Relaxed structures from a DFT study of interstitial H at the prismatic stacking fault on (11-20) in GaN (P63mc)

They can include metastable forms and reference structures, such as a clean host or a free molecule. Learned potentials proposed many of the starting structures, and made any amorphous part.

A guest at one site (Ga120HN120, charge +1), relaxed in r2SCAN:
241
Lattice="10.3685 0 0 0 11.0286 0 -2.5921 0 24.0629" pbc="T T T"
Ga 0.003 0.922 0.724
N 3.234 0.923 0.729
Ga 5.187 0.923 0.721
N 8.419 0.923 0.728
N 0.643 4.599 0.726
Ga 2.595 4.6 0.722
N 5.829 4.603 0.714
Ga 7.781 4.601 0.716
Ga 0.004 6.437 0.723
N 3.235 6.437 0.728
Ga 5.187 6.439 0.717
N 8.42 6.438 0.726
N 0.642 10.113 0.729
Ga 2.594 10.114 0.724
N 5.826 10.116 0.725
Ga 7.779 10.115 0.723
N 0.642 1.842 2.321
Ga 2.594 1.843 2.313
N 5.827 1.847 2.317
Ga 7.781 1.845 2.31
Ga 0.006 3.679 2.31
N 3.236 3.68 2.319
Ga 5.188 3.683 2.289
N 8.422 3.681 2.31
N 0.643 7.356 2.319
Ga 2.595 7.358 2.312
N 5.828 7.362 2.31
Ga 7.781 7.36 2.308
Ga 0.003 9.194 2.313
N 3.234 9.196 2.321
Ga 5.187 9.198 2.309
N 8.418 9.197 2.32
Ga 0 0.921 3.902
N 3.233 0.926 3.913
Ga 5.185 0.925 3.896
N 8.415 0.929 3.91
N 0.649 4.599 3.907
Ga 2.596 4.604 3.9
N 5.831 4.605 3.879
Ga 7.787 4.603 3.888
Ga 0.005 6.437 3.903
N 3.238 6.439 3.911
Ga 5.19 6.445 3.889
N 8.419 6.441 3.908
N 0.639 10.113 3.911
Ga 2.59 10.115 3.904
N 5.826 10.125 3.903
Ga 7.779 10.12 3.901
Ga 5.174 3.66 5.421
N 0.637 1.83 5.509
Ga 2.585 1.836 5.497
N 5.82 1.841 5.513
Ga 7.779 1.846 5.495
Ga 0.023 3.671 5.488
N 3.234 3.678 5.511
N 8.442 3.677 5.479
N 0.644 7.356 5.501
Ga 2.591 7.361 5.49
N 5.83 7.39 5.475
Ga 7.786 7.374 5.486
Ga -0.001 9.194 5.496
N 3.229 9.199 5.506
Ga 5.182 9.216 5.484
N 8.415 9.209 5.504
N 5.917 4.724 6.878
Ga 7.87 4.636 7.039
Ga 5.167 6.514 7.047
Ga -0.024 0.902 7.082
N 3.213 0.926 7.1
Ga 5.157 0.905 7.081
N 8.393 0.933 7.098
N 0.648 4.585 7.102
Ga 2.603 4.606 7.091
Ga 0.018 6.435 7.087
N 3.229 6.442 7.099
N 8.44 6.47 7.086
N 0.629 10.102 7.099
Ga 2.578 10.113 7.088
N 5.811 10.105 7.104
Ga 7.764 10.122 7.09
H 5.667 4.302 7.758
N 0.604 1.824 8.685
Ga 2.524 1.803 8.692
N 5.82 1.77 8.717
Ga 7.777 1.855 8.697
Ga -0.018 3.657 8.689
N 3.178 3.652 8.731
N 8.392 3.69 8.659
N 0.639 7.348 8.688
N 5.823 7.326 8.676
Ga 2.578 7.372 8.696
Ga 7.773 7.369 8.686
Ga -0.011 9.173 8.692
N 3.232 9.193 8.683
Ga 5.175 9.157 8.69
N 8.412 9.194 8.679
Ga 4.951 3.339 9.227
N 3.246 0.968 10.248
Ga 7.788 4.575 10.247
Ga 5.157 6.455 10.249
N 8.403 6.483 10.245
Ga 5.184 0.795 10.272
Ga -0.021 0.923 10.258
N 8.408 0.969 10.253
N 0.602 4.54 10.253
N 5.829 4.528 10.304
Ga 2.518 4.608 10.279
Ga -0.021 6.457 10.25
N 3.223 6.487 10.252
N 0.641 10.047 10.251
N 5.837 9.975 10.276
Ga 2.578 10.071 10.257
Ga 7.783 10.073 10.257
Ga 2.585 0.923 12.107
N 5.827 0.94 12.105
Ga 7.77 0.919 12.111
N 0.645 0.971 12.095
N 3.226 4.545 12.103
N 8.408 4.539 12.097
Ga -0.022 4.586 12.117
N 0.636 6.492 12.094
Ga 2.577 6.462 12.116
N 5.82 6.505 12.092
Ga 7.766 6.45 12.105
N 3.235 10.041 12.097
N 8.426 10.044 12.099
Ga -0.002 10.088 12.11
Ga 5.177 10.053 12.138
Ga 5.165 4.625 12.172
N 3.228 1.83 13.659
Ga 5.17 1.846 13.653
N 8.411 1.829 13.661
Ga -0.012 1.852 13.653
N 0.632 3.679 13.663
Ga 2.574 3.653 13.66
N 5.819 3.673 13.677
Ga 7.764 3.652 13.658
N 3.229 7.348 13.67
N 8.411 7.342 13.664
Ga -0.014 7.369 13.659
Ga 5.172 7.368 13.671
N 0.637 9.191 13.668
Ga 2.578 9.171 13.664
N 5.829 9.181 13.688
Ga 7.773 9.167 13.662
N 0.629 0.926 15.243
N 5.813 0.925 15.246
N 3.219 4.583 15.246
N 8.404 4.583 15.244
N 0.628 6.438 15.245
N 5.813 6.431 15.249
N 3.223 10.102 15.247
N 8.407 10.1 15.248
Ga 2.579 0.907 15.256
Ga 7.764 0.905 15.257
Ga -0.014 4.604 15.259
Ga 5.169 4.598 15.272
Ga 2.577 6.417 15.261
Ga 7.764 6.416 15.258
Ga -0.012 10.121 15.259
Ga 5.173 10.121 15.269
Ga -0.007 1.839 16.841
N 3.225 1.834 16.834
Ga 5.178 1.838 16.843
N 8.409 1.833 16.835
N 0.632 3.677 16.836
Ga 2.584 3.67 16.843
N 5.818 3.674 16.843
Ga 7.771 3.67 16.843
N 3.225 7.348 16.835
N 8.409 7.347 16.834
Ga -0.007 7.354 16.842
Ga 5.178 7.353 16.844
N 0.633 9.192 16.836
Ga 2.586 9.186 16.843
N 5.818 9.19 16.841
Ga 7.771 9.185 16.844
N 0.636 0.919 18.427
Ga 2.588 0.917 18.431
N 5.82 0.918 18.429
Ga 7.773 0.916 18.432
N -1.956 4.594 18.427
Ga -0.004 4.597 18.431
N 3.228 4.594 18.426
Ga 5.18 4.596 18.435
N 0.635 6.434 18.427
Ga 2.588 6.431 18.431
N 5.82 6.433 18.429
Ga 7.773 6.431 18.432
N -1.956 10.108 18.428
Ga -0.004 10.111 18.432
N 3.228 10.108 18.427
Ga 5.18 10.11 18.435
N -1.954 1.838 20.018
Ga -0.001 1.839 20.019
N 3.23 1.839 20.016
Ga 5.183 1.839 20.02
N 0.638 3.676 20.018
Ga 2.59 3.676 20.018
N 5.823 3.676 20.019
Ga 7.775 3.675 20.02
N -1.954 7.353 20.017
Ga -0.001 7.354 20.02
N 3.231 7.354 20.016
Ga 5.183 7.354 20.02
N 0.638 9.191 20.019
Ga 2.591 9.191 20.02
N 5.823 9.19 20.021
Ga 7.775 9.19 20.021
N 0.64 0.92 21.609
Ga 2.593 0.92 21.607
N 5.825 0.92 21.609
Ga 7.777 0.92 21.609
N -1.952 4.597 21.608
Ga 0 4.598 21.608
N 3.233 4.598 21.604
Ga 5.185 4.598 21.607
N 0.64 6.435 21.609
Ga 2.593 6.435 21.606
N 5.825 6.434 21.609
Ga 7.777 6.434 21.608
N -1.952 10.112 21.609
Ga 0 10.112 21.609
N 3.232 10.113 21.608
Ga 5.185 10.112 21.609
N -1.951 1.841 23.2
Ga 0.002 1.841 23.197
N 3.234 1.842 23.198
Ga 5.187 1.842 23.196
N 0.641 3.678 23.2
Ga 2.594 3.679 23.189
N 5.827 3.678 23.197
Ga 7.779 3.678 23.196
N -1.95 7.356 23.199
Ga 0.002 7.356 23.196
N 3.234 7.358 23.195
Ga 5.187 7.357 23.195
N 0.641 9.193 23.201
Ga 2.594 9.194 23.196
N 5.826 9.193 23.201
Ga 7.779 9.193 23.198

A guest at one site (Ga120HN120, charge +1), relaxed in r2SCAN:
241
Lattice="10.3685 0 0 0 11.0286 0 -2.5921 0 24.0629" pbc="T T T"
Ga 5.186 0.914 0.743
N 8.399 0.914 0.739
N 0.648 4.583 0.713
Ga 7.797 4.602 0.748
Ga -0.004 6.44 0.727
N 3.232 6.416 0.708
Ga 5.191 6.447 0.737
N 8.417 6.436 0.73
N 0.631 10.104 0.734
N 5.814 10.107 0.735
Ga 7.767 10.102 0.738
Ga -0.028 0.903 0.754
N 3.227 0.894 0.759
Ga 2.566 4.625 0.788
N 5.837 4.611 0.762
Ga 2.582 10.081 0.75
N 0.635 1.83 2.326
Ga 2.583 1.821 2.344
N 5.818 1.835 2.328
Ga 7.772 1.834 2.335
Ga -0.001 3.663 2.332
N 3.234 3.663 2.298
Ga 5.194 3.669 2.342
N 8.42 3.673 2.326
N 0.64 7.341 2.318
Ga 2.59 7.343 2.333
N 5.822 7.351 2.326
Ga 7.777 7.351 2.332
Ga -0.006 9.182 2.331
N 3.23 9.173 2.328
Ga 5.185 9.188 2.334
N 8.412 9.187 2.325
Ga -0.004 0.909 3.928
N 3.231 0.912 3.92
Ga 5.185 0.912 3.928
N 8.413 0.916 3.917
N 0.642 4.587 3.908
Ga 2.592 4.59 3.924
N 5.824 4.59 3.92
Ga 7.779 4.594 3.926
Ga -0.001 6.426 3.92
N 3.233 6.423 3.91
Ga 5.187 6.429 3.923
N 8.416 6.43 3.915
N 0.638 10.101 3.914
Ga 2.59 10.101 3.926
N 5.822 10.105 3.918
Ga 7.775 10.106 3.924
N 0.639 1.83 5.509
Ga 2.591 1.833 5.518
N 5.824 1.831 5.511
Ga 7.777 1.837 5.516
Ga 0.001 3.667 5.513
N 3.233 3.671 5.501
Ga 5.187 3.668 5.518
N 8.417 3.675 5.509
N 0.64 7.343 5.504
Ga 2.593 7.349 5.512
N 5.824 7.345 5.508
Ga 7.778 7.352 5.514
Ga 0 9.182 5.514
N 3.232 9.186 5.509
Ga 5.185 9.183 5.516
N 8.416 9.19 5.509
Ga -0.002 0.903 7.101
N 3.232 0.922 7.101
Ga 5.183 0.903 7.102
N 8.416 0.924 7.101
N 0.641 4.583 7.096
Ga 2.591 4.603 7.097
N 5.825 4.585 7.1
Ga 7.775 4.605 7.1
Ga -0.002 6.418 7.098
N 3.232 6.436 7.096
Ga 5.183 6.419 7.099
N 8.417 6.438 7.099
N 0.64 10.097 7.098
Ga 2.59 10.116 7.1
N 5.824 10.098 7.1
Ga 7.775 10.118 7.1
N 0.651 1.831 8.681
N 5.835 1.832 8.682
Ga 2.594 1.854 8.7
Ga 7.779 1.855 8.699
Ga 0.003 3.655 8.698
N 3.243 3.678 8.678
Ga 5.187 3.655 8.7
N 8.428 3.679 8.681
N 0.651 7.345 8.678
N 5.835 7.346 8.68
Ga 2.595 7.369 8.697
Ga 7.779 7.37 8.698
Ga 0.002 9.169 8.7
N 3.243 9.192 8.682
Ga 5.187 9.17 8.7
N 8.427 9.193 8.682
Ga 0.009 0.933 10.246
Ga 5.193 0.933 10.246
N 3.251 0.974 10.249
N 8.436 0.974 10.249
N 0.66 4.539 10.247
N 5.844 4.538 10.249
Ga 2.601 4.579 10.244
Ga 7.785 4.58 10.245
Ga 0.009 6.447 10.244
Ga 5.193 6.447 10.245
N 3.252 6.487 10.246
N 8.436 6.488 10.247
N 0.659 10.053 10.249
Ga 2.601 10.094 10.246
N 5.843 10.053 10.249
Ga 7.785 10.094 10.246
Ga 2.6 0.934 12.097
Ga 7.784 0.935 12.097
N 0.658 0.976 12.094
N 5.842 0.976 12.094
N 3.25 4.54 12.093
N 8.435 4.541 12.093
Ga 0.008 4.582 12.095
Ga 5.192 4.582 12.096
Ga 2.6 6.449 12.095
Ga 7.784 6.449 12.095
N 0.658 6.49 12.092
N 5.842 6.491 12.093
Ga 0.007 10.096 12.097
N 3.25 10.055 12.094
Ga 5.192 10.096 12.097
N 8.435 10.055 12.094
Ga -0.001 1.859 13.643
Ga 5.183 1.859 13.643
Ga 2.591 3.659 13.643
Ga 7.775 3.659 13.642
Ga -0.001 7.374 13.64
Ga 5.183 7.374 13.641
Ga 2.591 9.174 13.643
Ga 7.775 9.174 13.643
N 3.239 1.836 13.662
N 8.424 1.836 13.661
N 0.648 3.683 13.661
N 5.832 3.683 13.661
N 3.239 7.35 13.659
N 8.424 7.35 13.659
N 0.648 9.198 13.661
N 5.832 9.197 13.662
N 0.634 0.931 15.245
Ga 2.585 0.911 15.244
N 5.818 0.931 15.244
Ga 7.768 0.91 15.242
Ga -0.008 4.612 15.239
N 3.226 4.591 15.243
Ga 5.177 4.611 15.241
N 8.411 4.591 15.242
N 0.635 6.446 15.242
Ga 2.585 6.426 15.242
N 5.818 6.445 15.242
Ga 7.769 6.426 15.241
Ga -0.008 10.126 15.241
N 3.226 10.106 15.243
Ga 5.177 10.125 15.243
N 8.411 10.105 15.242
Ga -0.009 1.847 16.827
N 3.223 1.84 16.836
Ga 5.176 1.846 16.828
N 8.407 1.84 16.834
N 0.633 3.684 16.832
Ga 2.586 3.678 16.827
N 5.815 3.684 16.833
Ga 7.768 3.678 16.824
Ga -0.007 7.363 16.823
N 3.224 7.355 16.833
Ga 5.178 7.361 16.826
N 8.408 7.355 16.832
N 0.632 9.201 16.834
Ga 2.586 9.194 16.828
N 5.816 9.199 16.834
Ga 7.769 9.192 16.827
N 0.628 0.934 18.432
Ga 2.582 0.925 18.422
N 5.811 0.927 18.428
Ga 7.762 0.922 18.417
N -1.962 4.599 18.425
Ga -0.01 4.605 18.406
N 3.218 4.601 18.428
Ga 5.173 4.604 18.415
N 0.628 6.442 18.425
Ga 2.582 6.441 18.418
N 5.813 6.44 18.426
Ga 7.765 6.439 18.416
N -1.963 10.116 18.425
Ga -0.011 10.125 18.415
N 3.221 10.117 18.427
Ga 5.174 10.117 18.419
N -1.971 1.843 20.021
Ga -0.024 1.843 20.012
N 3.211 1.846 20.026
Ga 5.167 1.841 20.012
N 0.621 3.693 20.032
Ga 2.588 3.688 20.011
N 5.806 3.68 20.014
Ga 7.751 3.676 19.997
N -1.964 7.36 20.014
Ga -0.013 7.385 19.991
N 3.218 7.36 20.017
Ga 5.171 7.362 20.007
N 0.632 9.211 20.013
Ga 2.585 9.2 20.011
N 5.811 9.198 20.017
Ga 7.763 9.199 20.009
Ga -0.089 4.716 21.516
N 0.622 0.933 21.627
Ga 2.588 0.918 21.613
N 5.806 0.92 21.608
Ga 7.752 0.912 21.596
N -1.996 4.61 21.603
N 3.227 4.605 21.616
Ga 5.187 4.606 21.599
Ga 2.59 6.447 21.606
N 5.804 6.446 21.608
N 0.631 6.474 21.6
Ga 7.745 6.461 21.602
N -1.963 10.112 21.61
Ga -0.011 10.106 21.603
N 3.217 10.113 21.614
Ga 5.172 10.108 21.607
H 0.97 3.123 22.225
N 0.68 3.611 23.086
N -1.994 1.826 23.211
N 3.229 1.839 23.212
Ga 5.189 1.827 23.206
Ga 2.726 3.7 23.241
N 5.809 3.678 23.202
Ga 7.758 3.672 23.192
N -1.962 7.356 23.198
Ga -0.014 7.37 23.197
N 3.221 7.356 23.204
Ga 5.176 7.358 23.204
N 0.63 9.197 23.204
Ga 2.584 9.195 23.205
N 5.813 9.194 23.203
Ga 7.764 9.196 23.202
Ga -0.085 1.706 23.259

A guest at one site (Ga120HN120, charge +1), relaxed in r2SCAN:
241
Lattice="10.3685 0 0 0 11.0286 0 -2.5921 0 24.0629" pbc="T T T"
Ga -0.03 0.919 0.74
N 3.209 0.92 0.733
N 8.384 0.929 0.729
N 0.589 4.602 0.737
Ga 7.771 4.602 0.731
Ga -0.029 6.449 0.736
N 3.206 6.437 0.737
N 8.387 6.44 0.73
Ga 5.153 6.454 0.749
N 0.616 10.114 0.731
Ga 2.567 10.103 0.737
N 5.809 10.092 0.734
Ga 7.764 10.11 0.733
Ga 5.159 0.87 0.77
Ga 2.519 4.624 0.775
N 5.804 4.611 0.795
N 0.614 1.842 2.322
Ga 2.565 1.838 2.335
N 5.796 1.84 2.329
Ga 7.755 1.841 2.333
Ga -0.032 3.676 2.339
N 3.208 3.681 2.33
N 8.385 3.681 2.322
N 0.617 7.356 2.324
Ga 2.568 7.362 2.337
N 5.804 7.353 2.332
Ga 7.758 7.359 2.332
Ga -0.019 9.195 2.33
N 3.213 9.195 2.326
Ga 5.164 9.187 2.34
N 8.396 9.196 2.323
Ga 5.159 3.677 2.416
Ga -0.019 0.92 3.924
N 3.212 0.924 3.916
Ga 5.164 0.915 3.935
N 8.396 0.925 3.915
N 0.617 4.598 3.916
Ga 2.567 4.603 3.935
Ga 7.765 4.604 3.929
Ga -0.018 6.438 3.923
N 3.212 6.438 3.918
Ga 5.164 6.442 3.934
N 8.398 6.441 3.915
N 0.621 10.113 3.915
Ga 2.573 10.115 3.924
N 5.807 10.111 3.917
Ga 7.761 10.115 3.922
N 5.811 4.607 3.951
N 0.624 1.839 5.508
Ga 2.576 1.844 5.516
N 5.809 1.84 5.512
Ga 7.763 1.845 5.515
Ga -0.014 3.676 5.517
N 3.216 3.682 5.512
Ga 5.168 3.675 5.539
N 8.402 3.683 5.51
N 0.625 7.354 5.508
Ga 2.577 7.361 5.517
N 5.81 7.357 5.514
Ga 7.763 7.362 5.515
Ga -0.014 9.192 5.513
N 3.217 9.198 5.508
Ga 5.17 9.192 5.518
N 8.402 9.198 5.508
Ga -0.014 0.911 7.099
N 3.22 0.931 7.099
Ga 5.17 0.91 7.103
N 8.404 0.931 7.098
N 0.628 4.592 7.099
Ga 2.577 4.613 7.102
N 5.814 4.594 7.11
Ga 7.764 4.612 7.101
Ga -0.014 6.426 7.099
N 3.22 6.445 7.099
Ga 5.17 6.427 7.103
N 8.405 6.446 7.098
N 0.628 10.106 7.098
Ga 2.578 10.126 7.099
N 5.813 10.107 7.1
Ga 7.763 10.126 7.099
N 0.642 1.838 8.679
N 5.826 1.838 8.681
Ga 2.585 1.861 8.698
Ga 7.77 1.861 8.698
Ga -0.007 3.661 8.698
N 3.234 3.684 8.679
Ga 5.177 3.661 8.704
N 8.419 3.684 8.68
N 0.642 7.353 8.678
Ga 2.585 7.377 8.697
N 5.827 7.354 8.681
Ga 7.77 7.377 8.698
Ga -0.007 9.176 8.697
N 3.234 9.2 8.678
Ga 5.178 9.176 8.699
N 8.419 9.2 8.679
Ga 0.002 0.937 10.243
Ga 5.187 0.937 10.244
N 3.245 0.978 10.245
N 8.43 0.979 10.246
N 0.653 4.545 10.244
N 5.839 4.545 10.247
Ga 2.594 4.587 10.24
Ga 7.78 4.586 10.243
Ga 0.002 6.454 10.243
N 3.246 6.495 10.244
Ga 5.187 6.454 10.244
N 8.43 6.495 10.245
N 0.653 10.057 10.246
Ga 2.594 10.099 10.242
N 5.838 10.058 10.246
Ga 7.779 10.099 10.243
Ga 2.596 0.936 12.092
Ga 7.781 0.937 12.093
N 0.655 0.978 12.09
N 5.84 0.978 12.09
N 3.248 4.544 12.082
N 8.432 4.544 12.089
Ga 0.004 4.585 12.091
Ga 5.189 4.585 12.091
N 0.656 6.493 12.09
Ga 2.597 6.453 12.091
N 5.84 6.494 12.09
Ga 7.781 6.453 12.093
Ga 0.004 10.098 12.093
N 3.247 10.057 12.089
Ga 5.189 10.098 12.094
N 8.432 10.057 12.09
Ga -0.002 1.86 13.638
Ga 5.183 1.861 13.637
Ga 2.589 3.66 13.625
Ga 7.775 3.66 13.635
Ga -0.002 7.376 13.638
Ga 5.183 7.377 13.638
Ga 2.59 9.176 13.638
Ga 7.775 9.176 13.639
N 3.239 1.837 13.655
N 8.423 1.837 13.657
N 0.647 3.684 13.653
N 5.833 3.683 13.651
N 3.24 7.353 13.654
N 8.424 7.352 13.657
N 0.647 9.199 13.657
N 5.832 9.199 13.657
N 0.637 0.93 15.238
Ga 2.586 0.908 15.234
N 5.821 0.931 15.236
Ga 7.771 0.91 15.237
Ga -0.006 4.612 15.232
N 3.232 4.595 15.215
Ga 5.181 4.613 15.228
N 8.414 4.592 15.233
N 0.637 6.445 15.238
Ga 2.588 6.427 15.233
N 5.822 6.446 15.237
Ga 7.772 6.426 15.237
Ga -0.006 10.125 15.239
N 3.229 10.105 15.237
Ga 5.179 10.126 15.238
N 8.413 10.106 15.239
Ga -0.003 1.842 16.822
N 3.228 1.837 16.826
Ga 5.183 1.845 16.819
N 8.413 1.838 16.829
N 0.637 3.681 16.822
Ga 2.589 3.674 16.782
N 5.825 3.682 16.814
Ga 7.777 3.675 16.815
Ga -0.002 7.361 16.822
N 3.231 7.358 16.824
Ga 5.184 7.363 16.82
N 8.414 7.354 16.828
N 0.636 9.198 16.83
Ga 2.589 9.192 16.821
N 5.821 9.2 16.828
Ga 7.774 9.192 16.824
N 0.636 0.921 18.423
Ga 2.588 0.911 18.408
N 5.817 0.926 18.42
Ga 7.771 0.919 18.412
N -1.951 4.601 18.412
Ga -0.006 4.606 18.401
N 3.237 4.608 18.359
Ga 5.193 4.604 18.392
N 0.64 6.439 18.422
Ga 2.591 6.444 18.405
N 5.821 6.443 18.421
Ga 7.776 6.439 18.415
N -1.958 10.111 18.423
Ga -0.006 10.111 18.417
N 3.227 10.106 18.425
Ga 5.181 10.116 18.414
Ga 2.567 3.663 19.874
N -1.959 1.834 20.014
Ga -0.011 1.833 20.006
N 3.222 1.847 20.012
Ga 5.182 1.845 20.001
N 0.633 3.678 20.008
N 5.848 3.675 19.98
Ga 7.796 3.673 19.991
N 3.225 7.343 20.025
N -1.95 7.359 20.011
Ga 0 7.355 20.006
Ga 5.183 7.368 20.002
N 0.634 9.192 20.018
Ga 2.586 9.193 20.012
N 5.814 9.203 20.015
Ga 7.769 9.196 20.009
N 3.324 4.636 21.415
Ga 5.302 4.636 21.548
N 0.617 0.924 21.612
Ga 2.563 0.924 21.596
N 5.796 0.932 21.608
Ga 7.752 0.919 21.599
N -1.959 4.596 21.606
Ga -0.006 4.595 21.596
N 0.633 6.426 21.616
Ga 2.57 6.458 21.617
N 5.842 6.47 21.602
Ga 7.794 6.452 21.603
N -1.969 10.114 21.609
Ga -0.016 10.105 21.604
N 3.215 10.12 21.613
Ga 5.17 10.116 21.604
H 3.281 3.8 21.997
N -1.997 1.837 23.202
Ga -0.062 1.802 23.201
N 3.201 1.845 23.217
Ga 5.177 1.852 23.201
N 0.56 3.669 23.235
N 5.792 3.698 23.18
Ga 7.76 3.682 23.2
N 3.218 7.341 23.207
N -1.965 7.358 23.207
Ga -0.017 7.356 23.207
Ga 5.176 7.36 23.201
N 0.623 9.192 23.202
Ga 2.574 9.191 23.198
N 5.805 9.198 23.199
Ga 7.76 9.198 23.2
Ga 2.385 3.512 23.602

A guest at one site (Ga120HN120, charge +1), relaxed in r2SCAN:
241
Lattice="10.3685 0 0 0 11.0286 0 -2.5921 0 24.0629" pbc="T T T"
Ga -0.036 0.922 0.732
N 2.954 0.923 0.732
H 3.963 0.926 0.734
Ga 5.883 0.921 0.732
N 8.316 0.922 0.732
N 0.636 4.601 0.732
Ga 2.586 4.598 0.732
N 5.812 4.593 0.732
Ga 7.765 4.607 0.732
Ga -0.005 6.441 0.732
N 3.226 6.433 0.732
Ga 5.177 6.438 0.732
N 8.407 6.441 0.732
Ga 2.515 10.048 0.732
Ga 7.851 10.018 0.732
N 0.573 10.101 0.732
N 5.865 10.07 0.732
N 0.572 1.844 2.334
Ga -0.004 3.706 2.332
N 3.219 3.673 2.326
Ga 5.173 3.688 2.327
N 8.418 3.712 2.331
N 0.637 7.348 2.328
Ga 2.589 7.344 2.33
Ga 7.767 7.339 2.337
N 5.814 7.354 2.325
N 3.219 9.196 2.318
Ga 5.173 9.189 2.336
Ga 2.514 1.872 2.383
N 5.865 1.86 2.36
Ga 7.85 1.887 2.409
Ga -0.004 9.176 2.35
N 8.418 9.174 2.351
Ga -0.004 0.91 3.949
N 3.22 0.927 3.912
Ga 5.174 0.915 3.93
N 8.419 0.911 3.949
N 0.639 4.598 3.923
Ga 2.591 4.605 3.931
N 5.815 4.595 3.916
Ga 7.767 4.611 3.938
Ga -0.002 6.435 3.929
N 3.229 6.439 3.919
Ga 5.179 6.436 3.926
N 8.412 6.439 3.925
N 0.638 10.108 3.922
Ga 2.588 10.111 3.925
N 5.813 10.112 3.914
Ga 7.766 10.107 3.934
N 0.641 1.838 5.519
Ga 2.592 1.846 5.528
N 5.816 1.836 5.51
Ga 7.769 1.845 5.539
Ga -0.002 3.676 5.52
N 3.229 3.682 5.513
Ga 5.181 3.677 5.519
N 8.412 3.68 5.513
N 0.637 7.352 5.513
Ga 2.59 7.359 5.519
N 5.821 7.352 5.511
Ga 7.774 7.359 5.523
Ga -0.002 9.188 5.524
N 3.229 9.198 5.509
Ga 5.181 9.188 5.52
N 8.412 9.197 5.516
Ga -0.003 0.909 7.111
N 3.231 0.928 7.104
Ga 5.18 0.908 7.107
N 8.415 0.928 7.111
N 0.638 4.59 7.103
Ga 2.588 4.611 7.105
N 5.823 4.59 7.101
Ga 7.773 4.611 7.107
Ga -0.003 6.424 7.105
N 3.231 6.444 7.101
Ga 5.181 6.424 7.103
N 8.415 6.444 7.104
N 0.638 10.104 7.104
Ga 2.588 10.123 7.104
N 5.823 10.104 7.101
Ga 7.773 10.123 7.109
N 0.651 1.837 8.687
N 5.835 1.836 8.683
Ga 2.594 1.86 8.706
Ga 7.778 1.861 8.71
Ga 0.002 3.66 8.705
N 3.243 3.684 8.683
Ga 5.186 3.66 8.703
N 8.427 3.683 8.685
N 5.835 7.35 8.683
N 0.651 7.35 8.684
Ga 2.594 7.374 8.704
Ga 7.778 7.374 8.705
Ga 0.002 9.173 8.706
N 3.243 9.197 8.683
Ga 5.186 9.173 8.703
N 8.427 9.197 8.686
Ga 5.194 0.936 10.249
N 5.845 4.542 10.25
Ga 2.602 4.583 10.25
Ga 5.194 6.451 10.249
Ga 2.602 10.097 10.25
N 5.845 10.056 10.249
Ga 0.011 0.936 10.252
N 3.253 0.976 10.251
N 8.438 0.977 10.253
N 0.661 4.542 10.251
Ga 7.787 4.584 10.25
Ga 0.01 6.451 10.25
N 3.253 6.491 10.25
N 8.438 6.491 10.251
N 0.661 10.056 10.251
Ga 7.787 10.097 10.251
Ga 2.603 0.935 12.1
Ga 7.787 0.936 12.101
N 0.662 0.977 12.096
N 5.846 0.977 12.094
N 3.254 4.542 12.095
N 8.438 4.542 12.095
Ga 0.011 4.583 12.1
Ga 5.195 4.583 12.099
N 0.662 6.492 12.095
Ga 2.603 6.451 12.1
N 5.846 6.492 12.094
Ga 7.787 6.451 12.1
Ga 0.011 10.097 12.101
N 3.254 10.056 12.095
Ga 5.195 10.097 12.099
N 8.438 10.056 12.096
Ga 0.004 1.86 13.645
Ga 5.188 1.86 13.643
Ga 2.596 3.66 13.645
Ga 7.78 3.66 13.645
Ga 0.004 7.374 13.646
Ga 5.188 7.374 13.645
Ga 2.596 9.173 13.646
Ga 7.78 9.173 13.646
N 3.245 1.836 13.662
N 8.429 1.836 13.661
N 0.653 3.683 13.662
N 5.837 3.683 13.661
N 3.245 7.35 13.662
N 8.429 7.35 13.662
N 0.653 9.197 13.663
N 5.837 9.197 13.661
N 0.641 0.929 15.242
Ga 2.591 0.909 15.244
N 5.825 0.928 15.239
Ga 7.776 0.909 15.243
Ga -0.001 4.61 15.244
N 3.233 4.59 15.243
Ga 5.183 4.61 15.243
N 8.418 4.59 15.242
N 0.641 6.443 15.243
Ga 2.591 6.424 15.245
N 5.825 6.443 15.242
Ga 7.776 6.423 15.244
Ga -0.001 10.124 15.245
N 3.233 10.104 15.243
Ga 5.183 10.124 15.243
N 8.418 10.104 15.242
Ga 0.001 1.844 16.826
N 3.232 1.838 16.833
Ga 5.185 1.844 16.822
N 8.417 1.838 16.83
N 0.64 3.681 16.833
Ga 2.593 3.676 16.829
N 5.824 3.681 16.831
Ga 7.777 3.676 16.827
Ga 0.001 7.358 16.829
N 3.232 7.352 16.833
Ga 5.185 7.357 16.827
N 8.417 7.352 16.832
N 0.64 9.195 16.834
Ga 2.593 9.189 16.828
N 5.824 9.195 16.83
Ga 7.777 9.189 16.827
N 0.639 0.921 18.424
Ga 2.591 0.919 18.416
N 5.823 0.921 18.416
Ga 7.776 0.919 18.412
N -1.954 4.596 18.425
Ga -0.001 4.601 18.418
N 3.231 4.596 18.426
Ga 5.184 4.6 18.415
N 0.639 6.437 18.426
Ga 2.591 6.434 18.419
N 5.823 6.437 18.424
Ga 7.776 6.434 18.418
N -1.954 10.111 18.424
Ga -0.001 10.112 18.419
N 3.231 10.111 18.426
Ga 5.183 10.113 18.414
N -1.951 1.841 20.01
Ga 0 1.843 20
N 3.224 1.838 20.019
Ga 5.176 1.842 19.989
N 0.637 3.679 20.016
Ga 2.588 3.679 20.009
N 5.82 3.677 20.015
Ga 7.774 3.678 20.008
N -1.955 7.355 20.015
Ga -0.003 7.356 20.009
N 3.229 7.355 20.018
Ga 5.182 7.356 20.005
N 0.637 9.195 20.019
Ga 2.589 9.19 20.007
N 5.82 9.194 20.012
Ga 7.774 9.19 20.004
N 0.628 0.926 21.615
Ga 2.582 0.916 21.597
N 5.827 0.91 21.578
Ga 7.773 0.911 21.578
N -1.953 4.599 21.604
Ga -0.001 4.604 21.596
N 3.223 4.596 21.611
Ga 5.175 4.609 21.589
N 0.637 6.438 21.608
Ga 2.587 6.437 21.601
N 5.82 6.437 21.602
Ga 7.774 6.436 21.598
N -1.954 10.109 21.605
Ga -0.004 10.109 21.602
N 3.221 10.113 21.613
Ga 5.174 10.105 21.592
Ga -0.078 1.872 23.144
Ga 5.258 1.887 23.118
N -2.02 1.844 23.193
N 3.273 1.86 23.167
N 0.627 3.672 23.201
Ga 2.581 3.688 23.2
N 5.825 3.712 23.196
Ga 7.772 3.706 23.195
N -1.955 7.348 23.2
Ga -0.003 7.344 23.197
Ga 5.174 7.338 23.19
N 3.222 7.355 23.202
N 0.627 9.195 23.209
Ga 2.581 9.189 23.191
N 5.826 9.174 23.176
Ga 7.772 9.177 23.177
